Relaxed crystal structures

Er3ZnN (Pnma), relaxed in r2SCAN:
{"group": "Pnma", "cell": {"a": 6.633, "b": 9.302, "c": 6.545}, "sites": [["Er", "4c", 0.0053, 0.25, 0.0808], ["Er", "8d", 0.2391, 0.0408, 0.7386], ["Zn", "4c", 0.4888, 0.25, 0.9892], ["N", "4a", 0, 0, 0]]}

ThSi3N (P-3m1), relaxed in r2SCAN:
{"group": "P-3m1", "cell": {"a": 3.918, "c": 15.106}, "sites": [["Th", "2d", "1/3", "2/3", 0.0991], ["N", "2d", "1/3", "2/3", 0.9385], ["Si", "2c", 0, 0, 0.2619], ["Si", "2d", "1/3", "2/3", 0.3198], ["Si", "2d", "1/3", "2/3", 0.4753]]}

LiB3N (P21/c), relaxed in r2SCAN:
{"group": "P2_1/n", "cell": {"a": 6.639, "b": 5.778, "c": 4.218, "beta": 87.54}, "sites": [["N", "4e", 0.3542, 0.246, 0.0059], ["B", "4e", 0.1556, 0.1168, -0.0061], ["B", "4e", 0.0683, 0.8676, 0.2017], ["B", "4e", 0.0782, 0.8772, 0.7897], ["Li", "4e", 0.0983, 0.4384, 0.2736]]}
